Relaxed crystal structures

MgAuInS2 (P4mm), relaxed in r2SCAN+rVV10:
{"group": "P4mm", "cell": {"a": 3.524, "c": 8.939}, "sites": [["Mg", "1a", 0, 0, 0], ["Au", "1b", 0.5, 0.5, 0.3143], ["In", "1b", 0.5, 0.5, 0.6014], ["S", "1a", 0, 0, 0.7202], ["S", "1b", 0.5, 0.5, 0.0471]]}

MgAuInS2 (P3m1), relaxed in r2SCAN+rVV10:
{"group": "P3m1", "cell": {"a": 3.821, "c": 9.25}, "sites": [["S", "1a", 0, 0, 0], ["Mg", "1b", "1/3", "2/3", 0.1004], ["S", "1c", "2/3", "1/3", 0.3167], ["In", "1a", 0, 0, 0.4727], ["Au", "1a", 0, 0, 0.7471]]}

MgAuInS2 (P4/nmm), relaxed in r2SCAN+rVV10:
{"group": "P4/nmm", "origin": 2, "cell": {"a": 3.74, "c": 13.71}, "sites": [["Au", "2a", 0.75, 0.25, 0], ["In", "2c", 0.25, 0.25, 0.1823], ["S", "2c", 0.75, 0.75, 0.2252], ["Mg", "2c", 0.75, 0.75, 0.4115], ["S", "2c", 0.25, 0.25, 0.4026]]}

MgIn2S4 (P2/m), relaxed in r2SCAN+rVV10:
{"group": "P2/m", "cell": {"a": 6.407, "b": 3.749, "c": 6.406, "beta": 108.05}, "sites": [["In", "1e", 0.5, 0.5, 0], ["In", "1g", 0.5, 0, 0.5], ["Mg", "1f", 0, 0.5, 0.5], ["S", "2n", 0.2618, 0.5, 0.257], ["S", "2m", 0.7569, 0, 0.2513]]}

MgAuInS2 (P21/m), relaxed in r2SCAN+rVV10:
{"group": "P2_1/m", "cell": {"a": 6.562, "b": 3.798, "c": 57.775, "beta": 87.36}, "sites": [["Mg", "2e", 0.25, 0.25, 0], ["S", "2e", 0.4064, 0.75, 0.0255], ["S", "2e", 0.9064, 0.25, 0.0255], ["Mg", "2e", 0.5625, 0.25, 0.0514], ["Mg", "2e", 0.0625, 0.75, 0.0514], ["S", "2e", 0.2198, 0.25, 0.074], ["S", "2e", 0.7198, 0.75, 0.074], ["In", "2e", 0.2046, 0.25, 0.1151], ["In", "2e", 0.7046, 0.75, 0.1151], ["S", "2e", 0.5298, 0.25, 0.1356], ["S", "2e", 0.0299, 0.75, 0.1356], ["S", "2e", 0.1736, 0.25, 0.1888], ["S", "2e", 0.6747, 0.75, 0.1887], ["In", "2e", 0.4996, 0.25, 0.2091], ["In", "2e", -0.0006, 0.75, 0.2094], ["S", "2e", 0.485, 0.25, 0.2503], ["S", "2e", -0.0151, 0.75, 0.2505], ["Mg", "2e", 0.1435, 0.25, 0.2729], ["Mg", "2e", 0.641, 0.75, 0.2727], ["S", "2e", 0.2991, 0.75, 0.2989], ["S", "2e", 0.7977, 0.25, 0.2989], ["Mg", "2e", 0.4575, 0.25, 0.3245], ["Mg", "2e", -0.0471, 0.75, 0.3239], ["S", "2e", 0.11, 0.25, 0.3491], ["S", "2e", 0.6115, 0.75, 0.3501], ["In", "2e", 0.2723, 0.75, 0.3772], ["In", "2e", 0.7577, 0.25, 0.3853], ["Au", "2e", 0.3647, 0.25, 0.4095], ["Au", "2e", 0.9748, 0.75, 0.4117], ["Au", "2e", 0.7197, 0.25, 0.4347], ["Au", "2e", 0.4121, 0.75, 0.4457], ["Au", "2e", 0.105, 0.25, 0.4519], ["In", "2e", 0.7954, 0.75, 0.4697], ["Au", "2e", 0.4676, 0.25, 0.4821], ["Au", "2e", 0.155, 0.75, 0.4925]]}

MgAuInS2 (P3), relaxed in r2SCAN+rVV10:
{"group": "P3", "cell": {"a": 7.505, "c": 28.88}, "sites": [["In", "1b", "1/3", "2/3", 0.004], ["In", "3d", 0.8296, 0.6606, -0.0038], ["S", "1c", "2/3", "1/3", 0.062], ["S", "3d", 0.1666, 0.3329, 0.0605], ["Mg", "1a", 0, 0, 0.1114], ["Mg", "3d", 0.5016, 0.0036, 0.1106], ["S", "1b", "1/3", "2/3", 0.1627], ["S", "3d", 0.8347, 0.6693, 0.1629], ["Mg", "1c", "2/3", "1/3", 0.2141], ["Mg", "3d", 0.1697, 0.3395, 0.2129], ["S", "1a", 0, 0, 0.265], ["S", "3d", 0.504, 0.008, 0.2648], ["In", "3d", 0.8297, 0.6594, 0.3198], ["S", "1c", "2/3", "1/3", 0.3707], ["S", "3d", 0.1571, 0.3141, 0.3709], ["Mg", "1b", "1/3", "2/3", 0.3983], ["In", "1a", 0, 0, 0.4274], ["Mg", "1c", "2/3", "1/3", 0.4565], ["S", "3d", 0.8431, 0.6867, 0.4833], ["S", "1b", "1/3", "2/3", 0.4833], ["In", "3d", 0.1714, 0.3423, 0.5348], ["S", "1a", 0, 0, 0.5899], ["S", "3d", 0.4968, -0.0061, 0.5891], ["Mg", "1b", "1/3", "2/3", 0.6406], ["Mg", "3d", 0.8344, 0.6678, 0.6416], ["S", "1c", "2/3", "1/3", 0.6908], ["S", "3d", 0.1691, 0.3393, 0.6906], ["In", "3d", 0.4978, -0.0087, 0.7474], ["Au", "1a", 0, 0, 0.8223], ["Au", "3d", 0.4241, 0.1537, 0.8243], ["Au", "3d", 0.5749, 0.8487, 0.8278], ["Au", "1b", "1/3", "2/3", 0.9126], ["Au", "3d", 0.7627, 0.8145, 0.9135], ["Au", "3d", 0.9054, 0.5179, 0.9133]]}

Mg5In2S8 (P-3m1), relaxed in r2SCAN+rVV10:
{"group": "P-3m1", "cell": {"a": 7.475, "c": 18.171}, "sites": [["Mg", "1a", 0, 0, 0], ["Mg", "2d", "2/3", "1/3", 0.0513], ["S", "2d", "1/3", "2/3", 0.087], ["S", "6i", 0.8446, 0.6892, 0.088], ["In", "6i", 0.1697, 0.3394, 0.1664], ["S", "2c", 0, 0, 0.2571], ["S", "6i", 0.4949, 0.9898, 0.2559], ["Mg", "2d", "1/3", "2/3", 0.3362], ["Mg", "6i", 0.8306, 0.6612, 0.3368], ["S", "2d", "2/3", "1/3", 0.4176], ["S", "6i", 0.166, 0.332, 0.4186], ["Mg", "1b", 0, 0, 0.5], ["Mg", "3f", 0.5, 0, 0.5]]}

MgAuInS2 (P21/m), relaxed in r2SCAN+rVV10:
{"group": "P2_1/m", "cell": {"a": 6.589, "b": 3.811, "c": 65.738, "beta": 88.25}, "sites": [["S", "2e", 0.91, 0.25, 0.0233], ["S", "2e", 0.41, 0.75, 0.0233], ["In", "2e", 0.571, 0.25, 0.0412], ["In", "2e", 0.071, 0.75, 0.0412], ["S", "2e", 0.559, 0.25, 0.0773], ["S", "2e", 0.059, 0.75, 0.0773], ["Mg", "2e", 0.8865, 0.25, 0.097], ["Mg", "2e", 0.3865, 0.75, 0.097], ["S", "2e", 0.2128, 0.25, 0.1198], ["S", "2e", 0.7129, 0.75, 0.1198], ["Mg", "2e", 0.5393, 0.25, 0.1421], ["Mg", "2e", 0.0393, 0.75, 0.1421], ["S", "2e", 0.8657, 0.25, 0.1645], ["S", "2e", 0.3657, 0.75, 0.1645], ["Mg", "2e", 0.1923, 0.25, 0.1869], ["Mg", "2e", 0.692, 0.75, 0.1869], ["S", "2e", 0.5185, 0.25, 0.2092], ["S", "2e", 0.0188, 0.75, 0.2092], ["Mg", "2e", 0.8452, 0.25, 0.232], ["Mg", "2e", 0.3447, 0.75, 0.232], ["S", "2e", 0.1726, 0.25, 0.2518], ["S", "2e", 0.6724, 0.75, 0.2516], ["In", "2e", 0.16, 0.25, 0.2879], ["In", "2e", 0.6602, 0.75, 0.2877], ["S", "2e", 0.8205, 0.25, 0.3056], ["S", "2e", 0.3218, 0.75, 0.3058], ["S", "2e", 0.1291, 0.25, 0.3517], ["S", "2e", 0.6526, 0.75, 0.3519], ["In", "2e", 0.797, 0.25, 0.3721], ["In", "2e", 0.3066, 0.75, 0.3687], ["Au", "2e", 0.4513, 0.25, 0.3993], ["Au", "2e", 0.1534, 0.75, 0.408], ["Au", "2e", 0.856, 0.25, 0.413], ["In", "2e", 0.5579, 0.75, 0.4285], ["Au", "2e", 0.2424, 0.25, 0.442], ["Au", "2e", 0.9332, 0.75, 0.4473], ["Au", "2e", 0.6253, 0.25, 0.4604], ["In", "2e", 0.2846, 0.75, 0.4746], ["Au", "2e", 0.9781, 0.25, 0.483], ["Au", "2e", 0.6589, 0.75, 0.493]]}

MgAuInS2 (P21/m), relaxed in r2SCAN+rVV10:
{"group": "P2_1/m", "cell": {"a": 6.393, "b": 3.647, "c": 8.589, "beta": 97.29}, "sites": [["Mg", "2e", 0.2329, 0.25, -0.0105], ["S", "2e", 0.4486, 0.75, 0.1631], ["S", "2e", 0.9467, 0.25, 0.1792], ["In", "2e", 0.6299, 0.25, 0.3528], ["Au", "2e", 0.1896, 0.25, 0.4315]]}

MgAuInS2 (P21/m), relaxed in r2SCAN+rVV10:
{"group": "P2_1/m", "cell": {"a": 6.579, "b": 3.819, "c": 67.007, "beta": 88.17}, "sites": [["In", "2e", 0.2438, 0.25, 0.0208], ["In", "2e", 0.7438, 0.75, 0.0208], ["S", "2e", 0.5719, 0.25, 0.0388], ["S", "2e", 0.0719, 0.75, 0.0388], ["S", "2e", 0.8924, 0.25, 0.0841], ["S", "2e", 0.3925, 0.75, 0.0841], ["In", "2e", 0.5528, 0.25, 0.1016], ["In", "2e", 0.0528, 0.75, 0.1016], ["S", "2e", 0.5381, 0.25, 0.1371], ["S", "2e", 0.038, 0.75, 0.1371], ["Mg", "2e", 0.8657, 0.25, 0.1564], ["Mg", "2e", 0.3656, 0.75, 0.1564], ["S", "2e", 0.1915, 0.25, 0.1788], ["S", "2e", 0.6916, 0.75, 0.1788], ["Mg", "2e", 0.5176, 0.25, 0.2006], ["Mg", "2e", 0.0175, 0.75, 0.2006], ["S", "2e", 0.8436, 0.25, 0.2227], ["S", "2e", 0.3434, 0.75, 0.2226], ["Mg", "2e", 0.1699, 0.25, 0.2445], ["Mg", "2e", 0.6691, 0.75, 0.2445], ["S", "2e", 0.4952, 0.25, 0.2664], ["S", "2e", -0.0044, 0.75, 0.2665], ["Mg", "2e", 0.8223, 0.25, 0.2888], ["Mg", "2e", 0.3207, 0.75, 0.2888], ["S", "2e", 0.1499, 0.25, 0.3084], ["S", "2e", 0.6484, 0.75, 0.3079], ["In", "2e", 0.1393, 0.25, 0.3439], ["In", "2e", 0.6279, 0.75, 0.3433], ["S", "2e", 0.7935, 0.25, 0.3606], ["S", "2e", 0.2946, 0.75, 0.3621], ["Au", "2e", 0.3268, 0.25, 0.4103], ["Au", "2e", 0.0254, 0.75, 0.4107], ["Au", "2e", 0.7478, 0.25, 0.3991], ["In", "2e", 0.5884, 0.75, 0.4241], ["Au", "2e", 0.0289, 0.25, 0.4415], ["Au", "2e", 0.7612, 0.75, 0.4608], ["Au", "2e", 0.4684, 0.25, 0.4553], ["In", "2e", 0.1951, 0.75, 0.4686], ["Au", "2e", 0.9166, 0.25, 0.4868], ["Au", "2e", 0.6434, 0.75, 0.503]]}

MgAuInS2 (C2/m), relaxed in r2SCAN+rVV10:
{"group": "C2/m", "cell": {"a": 12.381, "b": 3.709, "c": 34.789, "beta": 92.42}, "sites": [["Mg", "4i", 0.0388, 0, 0.4078], ["Mg", "4i", 0.1647, 0, 0.7263], ["Mg", "4i", 0.3046, 0, 0.3621], ["Mg", "4i", 0.4287, 0, 0.6831], ["Au", "4i", 0.0737, 0, 0.0321], ["Au", "4i", 0.2412, 0, 0.0912], ["Au", "4i", 0.2549, 0, 0.9701], ["Au", "4i", 0.4102, 0, 0.0378], ["In", "4i", 0.0938, 0, 0.2205], ["In", "4i", 0.1954, 0, 0.8578], ["In", "4i", 0.225, 0, 0.5445], ["In", "4i", 0.4418, 0, 0.9018], ["S", "4i", 0.0078, 0, 0.1515], ["S", "4i", 0.0615, 0, 0.6605], ["S", "4i", 0.1432, 0, 0.4738], ["S", "4i", 0.2055, 0, 0.2955], ["S", "4i", 0.2673, 0, 0.791], ["S", "4i", 0.3312, 0, 0.6155], ["S", "4i", 0.4019, 0, 0.4278], ["S", "4i", 0.4736, 0, 0.2505]]}

MgAuInS2 (C2/m), relaxed in r2SCAN+rVV10:
{"group": "C2/m", "cell": {"a": 12.376, "b": 3.716, "c": 60.617, "beta": 92.23}, "sites": [["In", "4i", 0.1279, 0, -0.0027], ["Au", "4i", 0.027, 0, 0.0378], ["Au", "4i", 0.3557, 0, 0.0378], ["Au", "4i", 0.6888, 0, 0.0304], ["Au", "4i", 0.188, 0, 0.0726], ["Au", "4i", 0.5236, 0, 0.0756], ["Au", "4i", 0.8566, 0, 0.073], ["Au", "4i", 0.3562, 0, 0.1076], ["In", "4i", 0.6692, 0, 0.1107], ["In", "4i", 0.9177, 0, 0.1369], ["S", "4i", 0.1211, 0, 0.1416], ["S", "4i", 0.8444, 0, 0.175], ["In", "4i", 0.2052, 0, 0.1813], ["S", "4i", 0.5853, 0, 0.1986], ["Mg", "4i", 0.9466, 0, 0.2121], ["S", "4i", 0.3168, 0, 0.2246], ["Mg", "4i", 0.6825, 0, 0.2368], ["S", "4i", 0.0494, 0, 0.2498], ["Mg", "4i", 0.4154, 0, 0.2627], ["S", "4i", 0.7793, 0, 0.2756], ["Mg", "4i", 0.1492, 0, 0.289], ["S", "4i", 0.512, 0, 0.3004], ["In", "4i", 0.8847, 0, 0.3163], ["S", "4i", 0.253, 0, 0.3268], ["S", "4i", 0.9662, 0, 0.3568], ["In", "4i", 0.3344, 0, 0.3674], ["S", "4i", 0.7076, 0, 0.3833], ["Mg", "4i", 0.0696, 0, 0.3945], ["S", "4i", 0.4407, 0, 0.4082], ["Mg", "4i", 0.8048, 0, 0.4209], ["S", "4i", 0.1688, 0, 0.4336], ["Mg", "4i", 0.54, 0, 0.4473], ["S", "4i", 0.9019, 0, 0.4586], ["In", "4i", 0.275, 0, 0.4744], ["S", "4i", 0.6434, 0, 0.485]]}
